Relaxed point defects in Ga3AsTe2Se (Cm)

Each is one defect in a periodic cell, named by the atoms that it adds and removes. Nearby atoms may have rearranged, and its site needn't be the most stable one. Unless it was free, the lattice is the bulk crystal's, which may come from another functional.

V in place of one Ga atom (As8Ga23Se8Te16V, charge +2, atomic moments summing to 1.7 μB), loosely relaxed in r2SCAN+rVV10:
56
Lattice="1.0941 8.1309 -6.988 1.0941 -8.1309 -6.988 -13.3613 0 0.0498" pbc="T T T"
Ga -11.156 -0.001 -13.912
Se -8.891 0.002 -13.3
Te 0.662 -0.002 -11.779
Te -6.032 -2.049 -11.729
Te -6.028 2.035 -11.73
Ga 1.408 -2.03 -10.297
Ga -5.213 -0.005 -10.288
Ga 1.408 2.033 -10.3
Ga -5.254 -4.072 -10.246
Ga -5.256 4.066 -10.25
Te -2.644 -4.074 -10.104
Te -2.612 -0.005 -10.133
Te -2.647 4.068 -10.106
Te -9.335 -2.045 -10.031
Te -9.336 2.04 -10.041
Ga -2.196 -2.035 -8.468
V -8.835 0 -8.454
Ga -2.2 2.029 -8.473
Ga -2.168 -6.095 -8.443
Ga -8.884 -4.084 -8.362
Ga -8.882 4.082 -8.381
Ga -2.168 6.088 -8.442
As 0.291 -6.099 -8.125
As -6.415 -4.074 -8.098
As 0.262 -2.055 -8.144
As -6.398 -0.007 -8.143
As 0.256 2.053 -8.147
As -6.416 4.063 -8.103
As 0.291 6.095 -8.124
Ga 1.089 -4.073 -6.959
Ga 0.983 0.003 -7.006
Ga 1.089 4.07 -6.961
Ga -5.608 -6.104 -6.935
Ga -5.607 -2.052 -6.933
Ga -5.612 2.044 -6.934
Ga -5.612 6.092 -6.935
Se -10.007 0.044 -6.497
Se -3.313 -6.075 -6.377
Se -3.312 -1.993 -6.39
Se -3.315 2.009 -6.393
Se -3.317 6.085 -6.377
Se -10.005 -3.962 -6.302
Se -10 3.953 -6.316
Te -0.436 -4.049 -4.769
Te -0.433 4.048 -4.767
Te -7.108 -2.02 -4.728
Te -0.409 0.002 -4.742
Te -7.105 2.009 -4.724
Ga 0.37 -2.037 -3.273
Ga 0.374 2.041 -3.271
Ga -6.303 -0.006 -3.238
Te -10.386 -2.03 -3.07
Te -3.695 -0.003 -3.1
Te -10.384 2.034 -3.06
Ga -9.974 -0.002 -1.398
As -7.502 -0.006 -1.111

V in place of one Ga atom (As8Ga23Se8Te16V, atomic moments summing to 1.8 μB), relaxed in r2SCAN+rVV10:
56
Lattice="1.0941 8.1309 -6.988 1.0941 -8.1309 -6.988 -13.3613 0 0.0498" pbc="T T T"
V -11.169 0.003 -13.901
Se -8.894 -0.006 -13.392
Te -6.025 -2.028 -11.744
Te 0.717 -0.006 -11.726
Te -6.021 2.021 -11.743
Ga -5.247 -4.062 -10.259
Ga -5.225 -0.001 -10.259
Ga -5.245 4.061 -10.257
Ga 1.441 -2.053 -10.246
Ga 1.438 2.045 -10.244
Te -2.64 -4.06 -10.119
Te -9.31 -2.037 -10.071
Te -2.612 -0.001 -10.138
Te -9.312 2.029 -10.07
Te -2.638 4.06 -10.115
Ga -2.206 -2.024 -8.455
Ga -2.206 2.027 -8.454
Ga -2.204 -6.076 -8.443
Ga -8.883 -4.066 -8.414
Ga -8.88 -0.001 -8.413
Ga -8.882 4.062 -8.414
Ga -2.205 6.081 -8.438
As 0.262 -6.076 -8.1
As -6.418 -4.063 -8.116
As 0.256 -2.019 -8.117
As -6.41 -0.002 -8.119
As 0.255 2.017 -8.113
As -6.417 4.058 -8.114
As 0.261 6.077 -8.093
Ga -5.593 -6.091 -6.964
Ga 1.08 -4.043 -6.967
Ga -5.586 -2.031 -6.962
Ga -5.586 2.03 -6.962
Ga 1.079 4.042 -6.962
Ga -5.595 6.091 -6.964
Ga -12.268 -0.001 -6.911
Se -3.322 -6.088 -6.38
Se -9.997 -4.082 -6.354
Se -3.311 -2.018 -6.391
Se -3.311 2.023 -6.39
Se -9.997 4.077 -6.353
Se -3.324 6.096 -6.377
Se -9.989 -0.002 -6.348
Te -0.425 -4.066 -4.748
Te -7.094 -2.028 -4.743
Te -0.41 -0.005 -4.744
Te -7.097 2.023 -4.745
Te -0.429 4.057 -4.748
Ga 0.347 -2.042 -3.251
Ga -6.292 0.001 -3.27
Ga 0.348 2.037 -3.255
Te -10.396 -2.053 -3.113
Te -3.693 -0.002 -3.108
Te -10.395 2.042 -3.111
Ga -9.927 -0.004 -1.496
As -7.479 -0.002 -1.138

V in place of one Ga atom (As8Ga23Se8Te16V, charge -2, atomic moments summing to 1.9 μB), loosely relaxed in r2SCAN+rVV10:
56
Lattice="1.0941 8.1309 -6.988 1.0941 -8.1309 -6.988 -13.3613 0 0.0498" pbc="T T T"
Se -8.901 0.002 -13.357
Te 0.697 -0.006 -11.756
Te -5.989 -2.027 -11.724
Te -5.991 2.016 -11.724
Ga -5.264 -4.072 -10.255
Ga 1.496 -2.044 -10.292
Ga 1.493 2.044 -10.295
Ga -5.263 4.065 -10.256
Ga -5.195 -0.003 -10.21
Te -2.647 -4.063 -10.099
Te -2.566 -0.004 -10.085
Te -2.646 4.057 -10.099
Te -9.276 -2.029 -10.042
Te -9.279 2.017 -10.04
Ga -2.2 -6.102 -8.451
Ga -2.201 6.1 -8.451
Ga -8.893 -4.051 -8.399
Ga -2.157 -2.037 -8.433
Ga -2.161 2.036 -8.432
Ga -8.897 4.049 -8.411
V -8.996 -0.004 -8.233
As 0.261 6.102 -8.15
As 0.262 -6.101 -8.149
As -6.419 -4.061 -8.097
As 0.295 -2.037 -8.137
As -6.483 -0.006 -8.137
As 0.29 2.038 -8.14
As -6.423 4.052 -8.101
Ga -5.601 -6.094 -6.972
Ga -5.567 -1.989 -7.004
Ga 1.074 0.005 -6.966
Ga -5.575 1.984 -7.005
Ga 1.095 4.073 -6.992
Ga -5.603 6.087 -6.974
Ga -12.265 -4.068 -6.939
Se -3.315 -6.123 -6.389
Se -3.286 -2.073 -6.377
Se -3.293 2.076 -6.378
Se -3.317 6.124 -6.389
Se -9.996 -4.123 -6.321
Se -9.996 4.139 -6.331
Se -10.081 0.022 -6.115
Te -0.439 -4.072 -4.78
Te -7.097 -2.038 -4.76
Te -0.496 0 -4.755
Te -7.1 2.026 -4.758
Te -0.437 4.071 -4.78
Ga 0.341 -2.027 -3.318
Ga -6.362 -0.003 -3.271
Ga 0.34 2.031 -3.317
Te -10.407 -2.048 -3.098
Te -3.746 -0.004 -3.127
Te -10.408 2.047 -3.085
Ga -9.993 -0.003 -1.452
As -7.531 -0.005 -1.122
Ga -0.006 0.002 -0.015

V in place of one Ga atom (As8Ga23Se8Te16V, charge -4), loosely relaxed in r2SCAN+rVV10:
56
Lattice="1.0941 8.1309 -6.988 1.0941 -8.1309 -6.988 -13.3613 0 0.0498" pbc="T T T"
V -10.918 0.001 -13.832
Se -8.632 0.008 -13.206
Te -6.038 -2.045 -11.759
Te 0.769 -0.002 -11.839
Te -6.033 2.047 -11.759
Ga -5.212 -4.034 -10.26
Ga 1.388 -2.015 -10.314
Ga -5.228 0.003 -10.306
Ga 1.383 2.017 -10.315
Ga -5.214 4.04 -10.258
Te -9.334 -2.071 -10.076
Te -2.592 -0.001 -10.099
Te -9.336 2.075 -10.074
Te -2.61 4.072 -10.051
Te -2.609 -4.069 -10.05
Ga -8.882 0.004 -8.486
Ga -8.876 -4.107 -8.423
Ga -2.16 -2.019 -8.43
Ga -2.164 2.025 -8.431
Ga -8.876 4.11 -8.419
Ga -2.042 -6.06 -8.306
Ga -2.046 6.066 -8.304
As 0.421 -6.292 -8.092
As -6.403 -4.089 -8.125
As 0.298 -2.066 -8.127
As -6.419 0.001 -8.147
As 0.292 2.07 -8.126
As -6.404 4.087 -8.12
As 0.414 6.283 -8.077
Ga -5.596 -6.218 -7.049
Ga -12.197 -4.168 -7.037
Ga -5.608 -2.041 -6.978
Ga -12.252 0.003 -7.007
Ga -5.607 2.043 -6.975
Ga -12.206 4.164 -7.024
Ga -5.598 6.221 -7.045
Se -3.329 -1.968 -6.388
Se -9.96 0.006 -6.412
Se -3.326 1.985 -6.387
Se -3.358 -6.045 -6.337
Se -9.927 -4.008 -6.335
Se -9.931 4.017 -6.33
Se -3.358 6.051 -6.334
Te -0.431 -4.148 -4.902
Te -0.436 4.141 -4.886
Te -0.321 -0.012 -4.829
Te -7.01 -1.987 -4.695
Te -7.01 1.986 -4.692
Ga 0.275 2.132 -3.355
Ga 0.273 -2.151 -3.344
Te -10.45 -2.042 -3.105
Ga -6.135 0.003 -3.122
Te -10.446 2.042 -3.112
Te -3.541 -0.001 -2.99
Ga -11.401 0.007 -1.599
As -7.655 -0.001 -1.242

V in place of one Ga atom (As8Ga23Se8Te16V, charge -3, atomic moments summing to 2.4 μB), loosely relaxed in r2SCAN+rVV10:
56
Lattice="1.0941 8.1309 -6.988 1.0941 -8.1309 -6.988 -13.3613 0 0.0498" pbc="T T T"
V -10.924 0.001 -13.856
Se -8.587 0.013 -13.166
Te 0.728 -0.001 -11.779
Te -5.999 -2.034 -11.748
Te -5.991 2.037 -11.746
Ga 1.434 -1.991 -10.288
Ga -5.239 0.002 -10.267
Ga 1.433 1.996 -10.289
Ga -5.212 -4.034 -10.247
Ga -5.208 4.041 -10.243
Te -2.607 -4.061 -10.092
Te -9.298 -2.058 -10.109
Te -2.614 0 -10.127
Te -9.298 2.059 -10.102
Te -2.603 4.059 -10.092
Ga -2.167 -2.023 -8.454
Ga -8.873 0.001 -8.493
Ga -2.165 2.026 -8.452
Ga -2.089 -6.067 -8.394
Ga -8.878 -4.094 -8.448
Ga -8.88 4.097 -8.44
Ga -2.091 6.069 -8.393
As 0.344 -6.178 -8.124
As -6.405 -4.093 -8.109
As 0.29 -2.038 -8.125
As -6.416 0.001 -8.121
As 0.289 2.037 -8.122
As -6.406 4.094 -8.106
As 0.34 6.174 -8.118
Ga -5.575 -6.219 -7.045
Ga 1.097 -4.12 -7.033
Ga -5.608 -2.05 -6.961
Ga -5.608 2.054 -6.959
Ga 1.091 4.119 -7.026
Ga -5.573 6.222 -7.042
Ga -12.249 0 -6.938
Se -3.32 -6.051 -6.387
Se -9.98 -4.005 -6.381
Se -3.318 -1.987 -6.407
Se -9.953 0.004 -6.412
Se -3.317 1.995 -6.406
Se -9.985 4.02 -6.373
Se -3.319 6.054 -6.383
Te -0.434 -4.137 -4.834
Te -0.354 -0.006 -4.776
Te -0.436 4.134 -4.824
Te -7.027 -2.007 -4.693
Te -7.026 2.004 -4.691
Ga 0.331 -2.116 -3.31
Ga 0.332 2.109 -3.315
Te -10.415 -2.049 -3.12
Ga -6.2 0.001 -3.12
Te -3.601 -0.002 -3.065
Te -10.416 2.047 -3.125
Ga -11.254 0.005 -1.542
As -7.671 -0.002 -1.206

V in place of one Ga atom (As8Ga23Se8Te16V, charge -1, atomic moments summing to 2.4 μB), loosely relaxed in r2SCAN+rVV10:
56
Lattice="1.0941 8.1309 -6.988 1.0941 -8.1309 -6.988 -13.3613 0 0.0498" pbc="T T T"
Ga 2.183 0 -13.968
Se -8.899 0.002 -13.359
Te -5.987 -2.024 -11.715
Te 0.696 -0.003 -11.747
Te -5.987 2.013 -11.716
Ga 1.495 -2.043 -10.275
Ga 1.493 2.043 -10.275
Ga -5.248 -4.071 -10.24
Ga -5.188 -0.003 -10.205
Ga -5.249 4.065 -10.242
Te -2.635 -4.067 -10.099
Te -9.278 -2.04 -10.098
Te -2.572 -0.002 -10.096
Te -9.28 2.027 -10.096
Te -2.637 4.06 -10.101
Ga -2.202 -6.1 -8.443
Ga -8.896 -4.041 -8.428
Ga -2.178 -2.035 -8.433
Ga -2.182 2.036 -8.432
Ga -8.899 4.038 -8.439
Ga -2.203 6.099 -8.445
V -8.998 -0.005 -8.305
As 0.264 -6.096 -8.133
As -6.421 -4.057 -8.101
As 0.281 -2.033 -8.137
As -6.476 -0.005 -8.145
As 0.278 2.032 -8.137
As -6.424 4.051 -8.104
As 0.264 6.094 -8.134
Ga -5.607 -6.09 -6.96
Ga -5.575 -1.987 -6.993
Ga -5.582 1.985 -6.994
Ga -5.608 6.086 -6.96
Ga -12.266 -4.059 -6.924
Ga 1.049 0.002 -6.947
Ga -12.264 4.061 -6.926
Se -3.326 -6.113 -6.386
Se -3.299 -2.062 -6.376
Se -3.306 2.063 -6.377
Se -9.99 4.109 -6.357
Se -3.326 6.112 -6.387
Se -9.993 -4.092 -6.349
Se -10.09 0.018 -6.181
Te -0.428 -4.064 -4.767
Te -7.086 -2.038 -4.752
Te -7.089 2.028 -4.75
Te -0.425 4.06 -4.767
Te -0.49 0 -4.74
Ga 0.351 -2.025 -3.29
Ga -6.35 -0.003 -3.258
Ga 0.353 2.027 -3.287
Te -10.403 -2.041 -3.108
Te -3.74 -0.002 -3.121
Te -10.402 2.04 -3.096
Ga -9.986 -0.002 -1.451
As -7.524 -0.004 -1.118

V in place of one Ga atom (As8Ga23Se8Te16V, charge +1, atomic moments summing to 1.1 μB), loosely relaxed in r2SCAN+rVV10:
56
Lattice="1.0941 8.1309 -6.988 1.0941 -8.1309 -6.988 -13.3613 0 0.0498" pbc="T T T"
Ga -11.166 0.001 -13.911
Se -8.898 -0.007 -13.309
Te 0.663 -0.004 -11.762
Te -6.027 -2.05 -11.729
Te -6.023 2.032 -11.73
Ga 1.411 -2.034 -10.284
Ga -5.23 -0.007 -10.272
Ga 1.409 2.036 -10.287
Ga -5.253 -4.071 -10.239
Ga -5.256 4.061 -10.243
Te -2.645 -4.073 -10.106
Te -2.625 -0.006 -10.127
Te -2.65 4.067 -10.108
Te -9.335 -2.058 -10.027
Te -9.335 2.054 -10.045
Ga -2.223 -2.034 -8.458
V -8.859 0.004 -8.459
Ga -2.229 2.031 -8.465
Ga -2.199 -6.092 -8.433
Ga -8.879 -4.09 -8.354
Ga -8.88 4.084 -8.373
Ga -2.2 6.09 -8.432
As 0.27 -6.1 -8.12
As -6.414 -4.078 -8.089
As 0.245 -2.051 -8.137
As -6.434 -0.007 -8.135
As 0.238 2.051 -8.143
As -6.416 4.068 -8.093
As 0.27 6.098 -8.118
Ga 1.076 -4.072 -6.962
Ga 0.984 0.004 -7.002
Ga 1.075 4.073 -6.964
Ga -5.577 -6.104 -6.927
Ga -5.599 -2.051 -6.937
Ga -5.602 2.043 -6.938
Ga -5.581 6.096 -6.928
Se -10.013 0.032 -6.48
Se -3.299 -6.066 -6.359
Se -3.32 -1.995 -6.38
Se -3.323 1.997 -6.386
Se -3.303 6.067 -6.361
Se -10.016 -3.986 -6.303
Se -10.012 3.971 -6.317
Te -0.441 -4.05 -4.761
Te -0.437 4.049 -4.759
Te -7.098 -2.023 -4.725
Te -0.408 -0.001 -4.733
Te -7.098 2.01 -4.722
Ga 0.361 -2.04 -3.262
Ga 0.364 2.042 -3.262
Ga -6.306 -0.005 -3.231
Te -10.395 -2.03 -3.064
Te -3.7 -0.004 -3.098
Te -10.393 2.032 -3.055
Ga -9.964 -0.002 -1.394
As -7.495 -0.005 -1.098
